Relaxed structures: Ia-3 Gd2O3(110) on I-42d CuAlSe2(110)

2 cells of Gd2O3(110) on 4 of CuAlSe2(110), with [001] along [001]; the film is strained by +4.0% and +2.8% in the plane and −2.1% along its normal. The learned potential PET-MAD placed the film on the substrate, for up to three pairs of terminations. DFT then relaxed up to 6 Å on each side of the interface, with the rest of the substrate held and the rest of the film rigid, and the same atoms of each slab alone.

The interface (48 Al, 48 Cu, 80 Gd, 120 O and 96 Se atoms), relaxed in r2SCAN+rVV10:
392
Lattice="-8.9543 6.4109 0 -9.18 -12.8218 0 0 0 53.76" pbc="T T F"
Se -12.52 -10.387 6.603
Se -14.702 -3.976 6.603
Se -7.93 -3.976 6.603
Se -10.112 2.434 6.603
Se -17.039 -7.123 6.998
Se -10.267 -7.123 6.998
Se -12.449 -0.712 6.998
Se -5.677 -0.712 6.998
Cu -10.666 -9.418 7.61
Al -15.061 -5.982 7.643
Al -8.289 -5.982 7.643
Cu -12.848 -3.007 7.61
Cu -6.076 -3.007 7.61
Al -10.471 0.429 7.643
Al -3.699 0.429 7.643
Cu -8.258 3.404 7.61
Cu -15.594 -3.498 8.746
Cu -8.822 -3.498 8.746
Cu -11.004 2.913 8.746
Cu -4.232 2.913 8.746
Se -13.614 -7.345 8.936
Se -6.842 -7.345 8.936
Se -9.024 -0.934 8.936
Se -2.252 -0.934 8.936
Se -9.072 -10.434 9.007
Al -11.408 -6.425 8.951
Al -4.636 -6.425 8.951
Se -11.255 -4.023 9.007
Se -4.482 -4.023 9.007
Al -6.818 -0.014 8.951
Al -0.045 -0.014 8.951
Se -6.665 2.388 9.007
Se -12.497 -10.424 10.94
Al -10.236 -9.602 10.917
Se -10.254 -7.21 10.932
Cu -14.739 -6.436 10.859
Cu -7.967 -6.436 10.859
Se -14.679 -4.013 10.94
Se -7.907 -4.013 10.94
Al -12.419 -3.191 10.917
Al -5.647 -3.191 10.917
Se -12.436 -0.799 10.932
Se -5.664 -0.799 10.932
Cu -10.149 -0.025 10.859
Cu -3.377 -0.025 10.859
Se -10.089 2.398 10.94
Al -7.829 3.22 10.917
Se -7.846 5.612 10.932
Se -9.147 -10.411 12.887
Al -6.885 -9.616 12.895
Se -13.634 -7.219 12.903
Se -6.862 -7.219 12.903
Cu -11.362 -6.411 12.895
Cu -4.59 -6.411 12.895
Se -11.329 -4 12.887
Se -4.557 -4 12.887
Al -9.067 -3.205 12.895
Al -2.295 -3.206 12.895
Se -9.044 -0.808 12.903
Se -2.272 -0.808 12.903
Cu -6.772 0 12.895
Cu 0 0 12.895
Se -6.739 2.411 12.887
Al -4.477 3.205 12.895
Cu -10.271 -9.616 14.866
Se -17.01 -7.206 14.874
Se -10.238 -7.206 14.874
Al -14.748 -6.411 14.866
Al -7.976 -6.411 14.866
Se -14.725 -4.013 14.858
Se -7.953 -4.013 14.858
Cu -12.453 -3.205 14.866
Cu -5.681 -3.205 14.866
Se -12.42 -0.795 14.874
Se -5.648 -0.795 14.874
Al -10.158 0 14.866
Al -3.386 0 14.866
Se -10.135 2.398 14.858
Se -3.362 2.398 14.858
Cu -7.863 3.206 14.866
Se -9.156 -10.424 16.845
Cu -6.885 -9.616 16.837
Se -13.624 -7.206 16.829
Se -6.852 -7.206 16.829
Al -11.362 -6.411 16.837
Al -4.59 -6.411 16.837
Se -11.339 -4.013 16.845
Se -4.566 -4.013 16.845
Cu -9.067 -3.205 16.837
Cu -2.295 -3.206 16.837
Se -9.034 -0.795 16.829
Se -2.262 -0.795 16.829
Al -6.772 0 16.837
Al 0 0 16.837
Se -6.749 2.398 16.845
Cu -4.477 3.205 16.837
Se -12.533 -10.411 18.817
Al -10.271 -9.616 18.808
Se -10.248 -7.219 18.8
Cu -14.748 -6.411 18.808
Cu -7.976 -6.411 18.808
Se -14.715 -4 18.817
Se -7.943 -4 18.817
Al -12.453 -3.205 18.808
Al -5.681 -3.205 18.808
Se -12.43 -0.808 18.8
Se -5.657 -0.808 18.8
Cu -10.158 0 18.808
Cu -3.386 0 18.808
Se -10.125 2.411 18.817
Al -7.863 3.206 18.808
Se -7.84 5.603 18.8
Se -9.147 -10.411 20.772
Al -6.885 -9.616 20.78
Se -13.634 -7.219 20.788
Se -6.862 -7.219 20.788
Cu -11.362 -6.411 20.78
Cu -4.59 -6.411 20.78
Se -11.329 -4 20.772
Se -4.557 -4 20.772
Al -9.067 -3.205 20.78
Al -2.295 -3.206 20.78
Se -9.044 -0.808 20.788
Se -2.272 -0.808 20.788
Cu -6.772 0 20.78
Cu 0 0 20.78
Se -6.739 2.411 20.772
Al -4.477 3.205 20.78
Se -14.725 -4.013 22.743
Se -7.953 -4.013 22.743
Se -10.135 2.398 22.743
Se -3.362 2.398 22.743
Cu -10.271 -9.616 22.751
Se -17.01 -7.206 22.759
Se -10.238 -7.206 22.759
Al -14.748 -6.411 22.751
Al -7.976 -6.411 22.751
Cu -12.453 -3.205 22.751
Cu -5.681 -3.205 22.751
Se -12.42 -0.795 22.759
Se -5.648 -0.795 22.759
Al -10.158 0 22.751
Al -3.386 0 22.751
Cu -7.863 3.206 22.751
Se -9.129 -10.441 24.703
Se -6.808 -7.253 24.672
Se -13.619 -7.202 24.713
Al -11.369 -6.416 24.71
Se -11.347 -4.022 24.704
Se -4.518 -4.019 24.656
Cu -9.079 -3.189 24.709
Se -9.044 -0.789 24.712
Se -2.245 -0.831 24.672
Al -13.523 0 24.736
Al -6.778 -0.014 24.74
Se -6.751 2.376 24.713
Cu -4.487 3.206 24.731
Al -8.945 6.395 24.733
Cu -15.784 -3.27 24.818
Cu -11.157 3.145 24.812
Al -10.337 -9.618 26.585
Se -16.867 -7.264 26.622
Se -10.161 -7.226 26.613
Cu -7.921 -6.344 26.565
Al -5.656 -3.263 26.596
Al -12.518 -3.215 26.612
Cu -3.442 0.026 26.558
Cu -10.119 0.16 26.643
Al -7.984 3.142 26.626
Se -7.959 -3.95 26.7
Se -12.369 -0.836 26.698
Se -5.667 -0.847 26.75
Se -3.412 2.421 26.74
Cu -14.575 -6.446 26.805
Se -14.762 -4.022 26.919
Se -10.223 2.515 26.898
Se -2.143 -0.683 28.417
Cu -17.935 -6.495 28.536
Se -4.555 -4.233 28.459
Se -11.276 -4.037 28.524
Se -9.241 -10.394 28.572
Se -6.865 -7.086 28.563
Al -9.091 -3.014 28.625
Se -9.067 -0.686 28.64
Se -6.758 2.369 28.576
Se -13.344 -7.25 28.705
Cu -11.039 -6.465 28.706
Al -13.709 -9.563 28.763
Al -7.086 -9.367 28.767
Cu -13.456 -0.307 28.8
Cu -6.741 -0.084 28.802
Al -2.735 -2.816 29.215
O -8.464 -3.534 30.169
O -15.452 -3.448 30.348
O -3.822 2.575 30.266
O -10.471 2.808 30.274
O -17.628 -6.748 30.434
Gd -3.922 0.17 30.389
O -10.191 -6.875 30.504
Gd -15.429 -5.962 30.528
Gd -13.128 -3.078 30.488
Gd -6.227 -2.672 30.546
Gd -10.917 0.537 30.549
Gd -10.967 -8.919 30.552
O -3.877 -2.2 30.564
O -12.755 -0.774 30.658
O -6.029 -0.317 30.698
Gd -8.136 3.882 30.742
Gd -8.132 -5.777 30.809
O -15.331 -8.055 31.033
O -13.464 -5.153 31.193
O -6.186 -4.695 31.232
O -9.721 -10.067 31.99
O -9.578 -0.432 32.014
Gd -11.605 -5.814 32.101
O -11.672 -3.339 32.111
O -2.697 -0.141 32.164
Gd -9.583 -12.412 32.32
Gd -14.139 -9.266 32.327
O -7.061 -7.21 32.285
Gd -5.003 -6.084 32.35
Gd -9.44 -2.791 32.308
Gd -2.489 -2.66 32.252
O -7.021 2.429 32.265
O -11.988 -8.202 32.4
Gd -7.511 -9.456 32.543
Gd -7.348 0.167 32.518
O -11.799 1.439 32.462
O -16.331 -5.382 32.594
O -9.319 -5.088 32.635
O -7.224 -2.194 32.555
O -9.294 4.414 32.643
Gd -10.842 -9.488 33.991
Gd -10.692 0.12 34.007
O -15.166 -8.164 34.057
O -12.64 -5.443 34.068
O -6.121 -4.968 34.126
O -3.68 -2.228 34.064
Gd -8.031 -6.256 34.216
O -14.865 -3.404 34.2
Gd -12.554 -3.04 34.217
O -12.925 -0.756 34.189
O -5.825 -0.193 34.229
Gd -3.544 0.191 34.245
O -3.896 2.465 34.154
Gd -7.923 3.331 34.212
O -8.692 -8.573 34.333
O -10.29 -2.133 34.329
O -10.457 -11.709 34.369
Gd -14.94 -5.822 34.364
Gd -5.934 -2.658 34.408
O -8.582 1.066 34.368
O -9.491 -5.376 35.741
O -9.379 4.241 35.741
Gd -13.883 -9.019 35.825
O -11.576 -8.395 35.829
Gd -4.816 -5.814 35.825
O -11.463 1.222 35.829
O -16.568 -5.217 35.947
O -7.501 -2.011 35.947
Gd -7.262 -9.263 36.047
Gd -11.737 -6.056 36.049
Gd -2.67 -2.851 36.049
Gd -7.149 0.354 36.047
O -6.906 -6.894 36.15
O -6.793 2.722 36.15
O -11.899 -3.717 36.267
Gd -9.592 -3.092 36.27
O -2.832 -0.511 36.267
Gd -0.525 0.113 36.27
O -13.983 -6.734 36.356
O -4.916 -3.529 36.356
Gd -8.525 -6.276 37.68
O -14.802 -3.562 37.736
O -13.039 -0.363 37.742
O -5.735 -0.357 37.736
O -3.972 2.843 37.742
Gd -8.412 3.341 37.68
Gd -10.928 -9.073 37.905
O -8.617 -8.699 37.855
Gd -15.445 -5.842 37.899
Gd -6.378 -2.637 37.899
Gd -10.815 0.543 37.905
O -8.504 0.918 37.855
O -10.543 -11.375 37.952
O -10.431 -1.758 37.952
O -10.802 -6.649 38.064
O -8.344 -3.966 38.066
Gd -12.668 -2.625 38.126
Gd -3.601 0.58 38.126
O -10.689 2.967 38.064
O -8.231 5.65 38.066
O -14.136 -6.922 39.449
O -5.069 -3.717 39.449
Gd -7.071 -9.051 39.527
O -7.23 -6.64 39.53
Gd -6.958 0.565 39.527
O -7.117 2.977 39.53
O -11.561 -3.945 39.664
O -2.494 -0.739 39.664
Gd -9.555 -12.467 39.756
Gd -14.036 -9.26 39.755
Gd -4.969 -6.054 39.755
O -16.393 -4.96 39.846
Gd -9.442 -2.851 39.756
O -7.326 -1.755 39.846
O -11.773 -8.677 39.982
Gd -11.931 -6.266 39.982
Gd -2.864 -3.06 39.982
O -11.66 0.939 39.982
O -13.821 -1.984 40.062
O -4.754 1.222 40.062
O -10.653 -11.351 41.445
O -8.199 -8.666 41.447
Gd -15.287 -6.28 41.385
Gd -6.22 -3.075 41.385
O -10.54 -1.734 41.445
O -8.086 0.951 41.447
Gd -8.071 -6.243 41.608
O -8.456 -3.942 41.558
Gd -12.509 -3.065 41.612
Gd -3.442 0.141 41.612
Gd -7.958 3.373 41.608
O -8.344 5.675 41.558
O -10.386 -6.617 41.656
O -10.273 3 41.656
Gd -10.471 -9.041 41.831
O -14.916 -8.542 41.769
O -13.154 -5.343 41.775
O -5.848 -5.337 41.769
O -4.087 -2.137 41.775
Gd -10.358 0.576 41.831
O -13.941 -2.159 43.102
O -4.874 1.047 43.102
Gd -9.397 -12.207 43.187
O -16.044 -5.168 43.17
Gd -9.284 -2.591 43.187
O -6.977 -1.962 43.17
O -12.096 -8.429 43.335
O -11.983 1.187 43.335
Gd -7.252 -9.266 43.382
Gd -11.733 -6.061 43.397
Gd -2.666 -2.856 43.397
Gd -7.139 0.35 43.382
O -11.351 -3.705 43.478
O -2.283 -0.499 43.478
O -7.397 -6.951 43.645
Gd -5.096 -6.343 43.588
O -7.284 2.666 43.645
Gd -4.983 3.274 43.588
O -9.495 -9.905 43.722
O -9.382 -0.289 43.722
O -17.554 -6.812 45.026
O -8.487 -3.607 45.026
Gd -12.931 -3.119 45.044
Gd -3.864 0.086 45.044
O -10.291 -6.761 45.1
O -13.072 -5.456 45.139
O -4.005 -2.25 45.139
O -10.178 2.855 45.1
Gd -15.35 -5.867 45.248
Gd -6.283 -2.661 45.248
O -15 -8.209 45.323
O -5.933 -5.003 45.323
O -15.237 -3.492 45.344
O -6.17 -0.287 45.344
Gd -10.969 -9.009 45.354
O -12.798 -0.761 45.432
Gd -10.856 0.608 45.354
O -3.731 2.444 45.432
Gd -8.137 -5.933 45.612
Gd -8.024 3.684 45.612
O -9.557 -10.102 46.675
Gd -11.422 -5.803 46.74
O -11.555 -3.492 46.679
Gd -2.355 -2.598 46.74
O -9.444 -0.486 46.675
O -2.488 -0.287 46.679
Gd -9.492 -12.569 46.881
Gd -14.002 -9.271 46.875
O -6.882 -7.324 46.934
Gd -4.935 -6.066 46.875
Gd -9.38 -2.953 46.881
O -6.769 2.293 46.934
Gd -7.534 -9.587 47.039
O -12.244 -7.937 46.99
Gd -7.421 0.03 47.039
O -12.131 1.68 46.99
O -16.276 -5.358 47.185
O -7.209 -2.153 47.185
O -9.376 -5.124 47.258
O -9.263 4.493 47.258

The strained slab of Ia-3 Gd2O3(110) alone (80 Gd and 120 O atoms), relaxed in r2SCAN+rVV10:
200
Lattice="-8.9543 6.4109 0 -9.18 -12.8218 0 0 0 30.24" pbc="T T F"
O -17.556 -6.692 6.627
O -8.489 -3.486 6.627
Gd -13.105 -3.123 6.741
Gd -4.038 0.082 6.741
O -10.102 -6.977 6.761
O -13.125 -5.377 6.813
O -4.058 -2.172 6.813
O -9.989 2.639 6.761
Gd -10.981 -9.014 6.927
Gd -15.417 -5.887 6.922
Gd -6.35 -2.681 6.922
O -12.633 -0.865 6.939
Gd -10.868 0.602 6.927
O -3.566 2.34 6.939
O -15.181 -3.466 7
O -6.114 -0.26 7
O -15.124 -8.043 7.09
Gd -8.217 -5.692 7.074
O -6.057 -4.838 7.09
Gd -8.104 3.924 7.074
O -9.635 -10.086 8.22
O -9.523 -0.47 8.22
Gd -11.551 -5.875 8.274
Gd -2.484 -2.67 8.274
O -11.71 -3.467 8.381
O -2.643 -0.261 8.381
Gd -9.556 -12.438 8.538
O -7.084 -7.162 8.513
Gd -5.001 -6.135 8.494
Gd -9.443 -2.822 8.538
O -6.971 2.455 8.513
Gd -4.888 3.482 8.493
O -11.926 -8.204 8.677
O -11.813 1.412 8.677
Gd -7.443 -9.43 8.811
Gd -7.33 0.187 8.811
O -16.28 -5.433 8.89
O -9.307 -5.12 8.894
O -7.213 -2.228 8.89
O -9.194 4.496 8.894
Gd -10.806 -9.519 10.269
O -15.141 -8.174 10.298
O -12.66 -5.489 10.262
O -6.074 -4.968 10.298
O -3.593 -2.284 10.262
Gd -10.693 0.097 10.269
O -12.917 -0.766 10.416
O -3.85 2.439 10.416
Gd -8 -6.275 10.463
O -14.839 -3.412 10.485
Gd -12.549 -3.061 10.466
O -5.772 -0.207 10.485
Gd -3.482 0.144 10.466
Gd -7.887 3.341 10.463
O -10.422 -11.736 10.602
O -8.686 -8.559 10.624
O -10.309 -2.119 10.602
O -8.573 1.057 10.624
Gd -14.922 -5.872 10.665
Gd -5.855 -2.667 10.665
O -9.468 -5.396 11.98
O -9.355 4.22 11.98
Gd -13.859 -9.04 12.065
O -11.552 -8.415 12.069
Gd -4.792 -5.834 12.065
O -11.44 1.201 12.069
O -16.544 -5.237 12.187
O -7.477 -2.032 12.187
Gd -7.238 -9.283 12.287
Gd -11.713 -6.077 12.288
Gd -2.646 -2.871 12.288
Gd -7.125 0.333 12.287
O -6.883 -6.915 12.389
O -6.77 2.702 12.389
O -11.875 -3.737 12.507
Gd -9.569 -3.113 12.51
O -2.808 -0.532 12.507
Gd -0.502 0.093 12.51
O -13.96 -6.755 12.596
O -4.893 -3.55 12.596
Gd -8.501 -6.296 13.919
Gd -8.388 3.32 13.919
O -14.778 -3.583 13.975
O -13.015 -0.383 13.981
O -5.711 -0.377 13.975
O -3.948 2.822 13.981
Gd -10.904 -9.094 14.144
O -8.593 -8.719 14.094
Gd -15.422 -5.863 14.138
Gd -6.354 -2.657 14.138
Gd -10.791 0.523 14.144
O -8.48 0.897 14.094
O -10.52 -11.395 14.191
O -10.407 -1.779 14.191
O -10.778 -6.67 14.303
O -8.32 -3.987 14.306
O -10.665 2.946 14.303
O -8.207 5.629 14.306
Gd -12.644 -2.646 14.366
Gd -3.577 0.56 14.366
O -14.113 -6.943 15.688
O -5.045 -3.738 15.688
Gd -7.047 -9.072 15.767
O -7.206 -6.66 15.77
Gd -6.935 0.545 15.767
O -7.093 2.956 15.77
O -11.537 -3.965 15.903
O -2.47 -0.76 15.903
Gd -9.531 -12.488 15.995
Gd -14.012 -9.28 15.994
Gd -4.945 -6.075 15.994
Gd -9.418 -2.871 15.995
O -16.37 -4.981 16.086
O -7.303 -1.775 16.086
O -11.749 -8.698 16.222
Gd -11.907 -6.286 16.221
Gd -2.84 -3.081 16.221
O -11.636 0.918 16.222
O -13.797 -2.004 16.302
O -4.73 1.201 16.302
Gd -15.263 -6.301 17.625
Gd -6.196 -3.096 17.625
O -10.629 -11.371 17.684
O -8.175 -8.687 17.687
O -10.516 -1.755 17.684
O -8.062 0.93 17.687
Gd -8.048 -6.264 17.848
O -8.433 -3.962 17.798
Gd -7.935 3.352 17.848
O -8.32 5.654 17.798
O -10.362 -6.638 17.895
Gd -12.485 -3.085 17.852
Gd -3.418 0.12 17.852
O -10.249 2.979 17.895
O -14.892 -8.563 18.009
O -13.13 -5.364 18.014
O -5.825 -5.357 18.009
O -4.063 -2.158 18.014
Gd -10.447 -9.061 18.07
Gd -10.335 0.555 18.07
O -13.918 -2.179 19.341
O -4.851 1.026 19.341
Gd -9.373 -12.228 19.426
O -16.02 -5.188 19.41
Gd -9.26 -2.611 19.426
O -6.953 -1.983 19.41
Gd -7.228 -9.287 19.621
O -12.072 -8.45 19.575
Gd -11.709 -6.082 19.637
Gd -2.642 -2.876 19.637
Gd -7.115 0.33 19.621
O -11.96 1.166 19.575
O -11.327 -3.725 19.718
O -2.26 -0.52 19.718
Gd -5.072 -6.363 19.827
Gd -4.959 3.253 19.827
O -7.374 -6.971 19.885
O -7.261 2.645 19.885
O -9.471 -9.926 19.961
O -9.358 -0.309 19.961
O -17.53 -6.833 21.265
O -10.267 -6.782 21.34
O -8.463 -3.627 21.265
Gd -12.908 -3.14 21.283
Gd -3.84 0.066 21.283
O -10.155 2.835 21.34
O -13.048 -5.476 21.379
O -3.981 -2.271 21.379
Gd -15.326 -5.887 21.487
Gd -6.259 -2.682 21.487
Gd -10.945 -9.029 21.594
O -14.976 -8.229 21.562
O -5.909 -5.024 21.562
O -15.213 -3.513 21.583
O -6.146 -0.307 21.583
Gd -10.832 0.587 21.594
O -12.774 -0.782 21.672
O -3.707 2.424 21.672
Gd -8.113 -5.953 21.852
Gd -8 3.663 21.852
O -9.533 -10.123 22.914
O -11.531 -3.513 22.919
O -9.421 -0.507 22.914
O -2.464 -0.308 22.919
Gd -11.398 -5.824 22.98
Gd -2.331 -2.619 22.98
Gd -9.469 -12.589 23.121
Gd -13.978 -9.292 23.115
Gd -4.911 -6.086 23.115
Gd -9.356 -2.973 23.121
O -12.22 -7.957 23.23
O -6.858 -7.344 23.174
O -12.108 1.659 23.23
O -6.745 2.272 23.174
Gd -7.51 -9.607 23.279
Gd -7.397 0.009 23.279
O -16.252 -5.379 23.424
O -7.185 -2.173 23.424
O -9.352 -5.144 23.497
O -9.239 4.472 23.497
